Relaxed crystal structures

W4Se5S3 (R3m), relaxed in r2SCAN+rVV10:
{"group": "R3m", "cell": {"a": 6.502, "c": 19.386}, "sites": [["W", "3a", 0, 0, 0], ["W", "9b", 0.4985, 0.5015, 0.0002], ["S", "9b", 0.1665, 0.8335, 0.0787], ["Se", "9b", 0.1667, 0.8333, 0.9125], ["Se", "3a", 0, 0, 0.7535], ["Se", "3a", 0, 0, 0.5807]]}

VW3Se5S3 (R3m), relaxed in r2SCAN+rVV10:
{"group": "R3m", "cell": {"a": 6.535, "c": 18.918}, "sites": [["V", "3a", 0, 0, 0], ["W", "9b", 0.4981, 0.5019, 0.0005], ["S", "9b", 0.1638, 0.8362, 0.078], ["Se", "9b", 0.1643, 0.8357, 0.9123], ["Se", "3a", 0, 0, 0.7549], ["Se", "3a", 0, 0, 0.5794]]}

V3WS6 (P6322), relaxed in r2SCAN+rVV10:
{"group": "P6_322", "cell": {"a": 5.566, "c": 12.245}, "sites": [["W", "2a", 0, 0, 0], ["V", "4f", "1/3", "2/3", 1.0005], ["V", "2c", "1/3", "2/3", 0.25], ["S", "12i", 0.338, 0.0042, 0.1221]]}

VW2Se2S2 (P-1), relaxed in r2SCAN+rVV10:
{"group": "P-1", "cell": {"a": 6.564, "b": 6.896, "c": 7.247, "alpha": 121.81, "beta": 103.44, "gamma": 61.11}, "sites": [["W", "2i", 0.8023, 0.2056, 0.0067], ["W", "2i", 0.2522, 0.1933, 0.0087], ["Se", "2i", 0.9201, 0.7597, 0.6932], ["Se", "2i", 0.4318, 0.7423, 0.7238], ["S", "2i", 0.9256, 0.3024, 0.7769], ["S", "2i", 0.4199, 0.2956, 0.7977], ["V", "2i", 0.7369, 0.0151, 0.4967]]}

VW2Se2S2 (P-1), relaxed in r2SCAN+rVV10:
{"group": "P-1", "cell": {"a": 6.631, "b": 6.987, "c": 7.111, "alpha": 120.47, "beta": 104.03, "gamma": 61.01}, "sites": [["W", "2i", 0.8067, 0.1975, 0.0112], ["W", "2i", 0.2613, 0.1835, 0.0136], ["S", "2i", 0.9087, 0.7893, 0.7114], ["S", "2i", 0.42, 0.7703, 0.7391], ["Se", "2i", 0.9169, 0.314, 0.7699], ["Se", "2i", 0.4137, 0.304, 0.7881], ["V", "2i", 0.7386, 0.0153, 0.4967]]}

WS2 (Pnnm), relaxed in r2SCAN+rVV10:
{"group": "Pnnm", "cell": {"a": 5.353, "b": 5.988, "c": 3.164}, "sites": [["W", "2a", 0, 0, 0], ["S", "4g", 0.2098, 0.3499, 0]]}

WSeS (P31m), relaxed in r2SCAN+rVV10:
{"group": "P31m", "cell": {"a": 5.858, "c": 6.134}, "sites": [["W", "3c", 0.2743, 0, 0], ["Se", "1a", 0, 0, 0.3063], ["Se", "2b", "1/3", "2/3", 0.2456], ["S", "3c", 0.6521, 0, 0.7641]]}

V2WSe3S3 (P63cm), relaxed in r2SCAN+rVV10:
{"group": "P6_3cm", "cell": {"a": 5.664, "c": 12.386}, "sites": [["W", "2a", 0, 0, 0.25], ["V", "4b", "1/3", "2/3", 0.2485], ["S", "6c", 0.3352, 0, 0.3652], ["Se", "6c", 0.3354, 0, 0.1158]]}

VWSe2S2 (P-6m2), relaxed in r2SCAN+rVV10:
{"group": "P-6m2", "cell": {"a": 3.248, "c": 12.592}, "sites": [["V", "1a", 0, 0, 0], ["W", "1d", "1/3", "2/3", 0.5], ["S", "2h", "1/3", "2/3", 0.1161], ["Se", "2g", 0, 0, 0.3663]]}

WS4 (Ibam), relaxed in r2SCAN+rVV10:
{"group": "Ibam", "cell": {"a": 6.843, "b": 10.068, "c": 5.985}, "sites": [["W", "4a", 0, 0, 0.25], ["S", "8j", 0.1633, 0.1611, 0], ["S", "8j", 0.2766, 0.9552, 0]]}
